Relaxed surfaces of Ag2CdGeTe4 (I-4)

Miller indices refer to the conventional cell with roughly a = 6.4 Å, c = 12.4 Å. A slab's termination, or an adsorbate's site, needn't be the most stable one. Unless it was free, the lattice is the bulk crystal's, which may come from another functional.

A (101) slab (6 Ag, 3 Cd, 3 Ge and 12 Te atoms), relaxed in r2SCAN+rVV10 with the first 11 atoms held:
24
Lattice="6.3868 0 0 -3.1934 6.984 0 0 0 30.6559" pbc="T T F"
Ag 3.193 2.762 12.096
Te 4.896 0.684 12.88
Cd 0 5.524 13.516
Te 1.546 3.307 14.291
Ge 0 1.302 14.936
Te -1.703 6.255 15.63
Ag 3.193 4.064 16.356
Te 4.841 1.944 16.942
Ag 0 6.826 17.776
Te 1.703 4.748 18.56
Cd 0 2.603 19.196
Te -1.454 3.517 7.26
Te 1.524 6.03 8.367
Cd 3.553 1.553 8.577
Ge -0.052 4.18 9.261
Te 1.346 2.112 10.141
Ag 2.975 6.831 10.509
Te -1.572 4.895 11.297
Te 1.544 0.346 19.945
Ge 3.194 5.318 20.629
Te 4.552 3.165 21.312
Ag 3.559 0.507 21.688
Ag 0.113 4.617 22.326
Te 2.238 6.041 22.954

A (110) slab (12 Ag, 6 Cd, 6 Ge and 24 Te atoms), relaxed in r2SCAN+rVV10 with the first 24 atoms held:
48
Lattice="9.0324 0 0 0 12.4223 0 0 0 27.9485" pbc="T T F"
Te 6.813 4.595 11.605
Te 2.297 10.806 11.605
Cd 0 0 11.716
Ag 4.516 0 11.716
Ag 0 6.211 11.716
Cd 4.516 6.211 11.716
Te 2.219 4.595 11.827
Te 6.735 10.806 11.827
Te 4.405 1.617 13.935
Te 8.921 7.828 13.935
Te 0.111 1.617 14.013
Ge 2.258 3.106 13.974
Ag 6.774 3.106 13.974
Te 4.627 7.828 14.013
Ag 2.258 9.317 13.974
Ge 6.774 9.317 13.974
Te 2.297 4.595 16.121
Te 6.813 10.806 16.121
Ag 0 0 16.232
Cd 4.516 0 16.232
Cd 0 6.211 16.232
Ag 4.516 6.211 16.232
Te 6.735 4.595 16.343
Te 2.219 10.806 16.343
Te 2.762 10.707 7.276
Te 6.488 4.334 7.357
Ag 0.958 12.388 8.118
Cd 8.186 6.045 8.432
Te 4.838 1.082 9.146
Te 4.262 7.443 9.176
Ge 2.517 9.379 9.397
Ge 6.609 2.931 9.52
Te 0.027 1.898 9.614
Te 0.113 8.18 9.683
Ag 6.404 8.81 10
Ag 2.846 2.468 10.24
Ag 6.186 8.679 17.708
Ag 2.628 2.599 17.948
Te 8.919 1.969 18.266
Te 9.005 8.109 18.334
Ge 2.423 9.142 18.428
Ge 6.516 3.167 18.552
Te 4.77 1.232 18.773
Te 4.194 7.293 18.803
Cd 0.846 12.256 19.517
Ag 8.074 6.177 19.83
Te 2.544 10.545 20.592
Te 6.27 4.496 20.673

A (101) slab (12 Ag, 6 Cd, 6 Ge and 24 Te atoms), relaxed in r2SCAN+rVV10 with the first 26 atoms held:
48
Lattice="6.3868 0 0 0 13.968 0 0 0 31.4402" pbc="T T F"
Ag 3.193 4.064 11.46
Ag 0 11.048 11.46
Te 4.841 1.944 12.046
Te 1.647 8.928 12.046
Ag 0 6.826 12.88
Ag 3.193 13.81 12.88
Te 1.703 4.748 13.664
Te 4.896 11.732 13.664
Cd 0 2.603 14.3
Cd 3.193 9.587 14.3
Te 1.546 0.387 15.075
Te 4.739 7.371 15.075
Ge 3.193 5.365 15.72
Ge 0 12.349 15.72
Te 4.684 3.334 16.414
Te 1.491 10.318 16.414
Ag 3.193 1.143 17.14
Ag 0 8.127 17.14
Te 1.647 6.008 17.727
Te 4.841 12.992 17.727
Ag 0 3.905 18.56
Ag 3.193 10.889 18.56
Te 1.703 1.828 19.344
Te 4.896 8.812 19.344
Cd 3.193 6.667 19.98
Cd 0 13.651 19.98
Te 2.048 7.891 7.813
Te 5.227 0.707 7.922
Ag 3.637 2.556 8.971
Cd 0.306 6.39 9.172
Te 4.956 10.239 9.215
Cd 3.772 12.718 9.276
Te 1.267 3.648 9.354
Ge 3.224 8.483 10.016
Ge 0.125 1.403 10.092
Te 4.57 6.365 10.816
Te 1.534 13.241 10.771
Te 4.781 4.453 20.708
Te 1.479 11.378 20.666
Ge 3.245 2.433 21.386
Ge 6.386 9.315 21.469
Te 4.537 0.253 22.064
Te 1.62 7.411 22.172
Ag 0.524 4.904 22.295
Ag 3.551 11.52 22.341
Ag 0.074 1.822 22.961
Te 2.2 3.206 23.621
Te 5.231 9.945 23.615

A (213) slab (10 Ag, 5 Cd, 5 Ge and 20 Te atoms), relaxed in r2SCAN+rVV10 with the first 14 atoms held:
40
Lattice="7.6795 0 0 2.6559 14.0323 0 0 0 25.7663" pbc="T T F"
Te 6.396 9.764 10.98
Ag 6.207 0.279 11.315
Te 2.411 11.804 11.513
Cd 2.368 2.459 11.902
Te 6.266 14.002 12.309
Ge 6.207 4.639 12.49
Te 7.389 2.33 12.807
Ag 2.368 6.819 13.078
Te 3.74 4.453 13.332
Ag 6.207 9 13.666
Te 7.435 6.493 13.864
Cd 2.368 11.18 14.254
Te 3.61 8.691 14.66
Ge 6.207 13.36 14.841
Ge 1.258 1.111 7.372
Te 8.928 10.318 7.583
Te 4.866 12.714 7.879
Cd 7.593 12.718 7.902
Te 6.557 0.818 8.593
Ag 4.957 2.888 8.968
Te 2.312 2.907 9.12
Ag 1.173 5.312 9.524
Te 6.168 5.148 9.895
Cd 5.014 7.626 10.098
Ge 8.871 9.951 10.073
Te 2.306 7.595 10.424
Ag 5.02 12.203 10.577
Te 7.391 11.033 15.162
Ag 7.001 1.634 15.433
Te 3.696 13.28 15.625
Ag 3.295 3.454 15.931
Te 4.582 1.029 16.487
Cd 7.242 5.552 16.575
Te 0.853 3.17 17.087
Ge 3.347 7.732 17.113
Ag 6.745 9.548 17.317
Ag 4.288 11.279 17.264
Te 4.501 5.423 17.456
Te 8.577 7.623 17.995
Te 4.543 9.214 18.883

A (213) slab (10 Ag, 5 Cd, 5 Ge and 20 Te atoms), relaxed in r2SCAN+rVV10 with the first 14 atoms held:
40
Lattice="7.6795 0 0 2.6559 14.0323 0 0 0 25.7663" pbc="T T F"
Te 6.396 9.764 10.98
Ag 6.207 0.279 11.315
Te 2.411 11.804 11.513
Cd 2.368 2.459 11.902
Te 6.266 14.002 12.309
Ge 6.207 4.639 12.49
Te 7.389 2.33 12.807
Ag 2.368 6.819 13.078
Te 3.74 4.453 13.332
Ag 6.207 9 13.666
Te 7.435 6.493 13.864
Cd 2.368 11.18 14.254
Te 3.61 8.691 14.66
Ge 6.207 13.36 14.841
Ge 1.238 1.112 7.346
Te 8.922 10.32 7.586
Te 4.838 12.711 7.876
Cd 7.566 12.711 7.901
Te 6.533 0.811 8.581
Ag 4.946 2.888 8.979
Te 2.297 2.894 9.116
Ag 1.172 5.303 9.517
Te 6.164 5.146 9.895
Cd 5.011 7.623 10.108
Ge 8.872 9.949 10.075
Te 2.301 7.589 10.42
Ag 5.018 12.211 10.573
Te 7.392 11.034 15.163
Ag 7.076 1.745 15.491
Te 3.7 13.294 15.623
Ag 3.299 3.434 15.93
Te 4.623 1.035 16.458
Cd 7.205 5.547 16.572
Ge 3.318 7.746 17.118
Te 0.888 3.225 17.206
Ag 6.705 9.571 17.316
Ag 4.29 11.302 17.274
Te 4.463 5.437 17.475
Te 8.541 7.643 17.979
Te 4.514 9.226 18.889

A (001) slab (6 Ag, 3 Cd, 3 Ge and 12 Te atoms), relaxed in r2SCAN+rVV10 with the first 14 atoms held:
24
Lattice="6.3868 0 0 0 6.3868 0 0 0 33.0334" pbc="T T F"
Te 1.703 1.546 11.795
Te 4.684 4.841 11.795
Cd 0 0 13.411
Ag 3.193 3.193 13.411
Te 4.841 1.703 15.028
Te 1.546 4.684 15.028
Ag 3.193 0 16.517
Ge 0 3.193 16.517
Te 1.491 1.647 18.006
Te 4.896 4.739 18.006
Ag 0 0 19.622
Cd 3.193 3.193 19.622
Te 4.739 1.491 21.239
Te 1.647 4.896 21.239
Ag 0 0 8.686
Te 4.414 1.698 8.757
Te 1.972 4.689 8.757
Ag 0 3.193 10.132
Ge 3.193 0 10.279
Ge 3.193 0 22.729
Ag 0 3.193 22.804
Cd 0 0 24.122
Te 1.97 1.743 24.349
Te 4.417 4.643 24.349
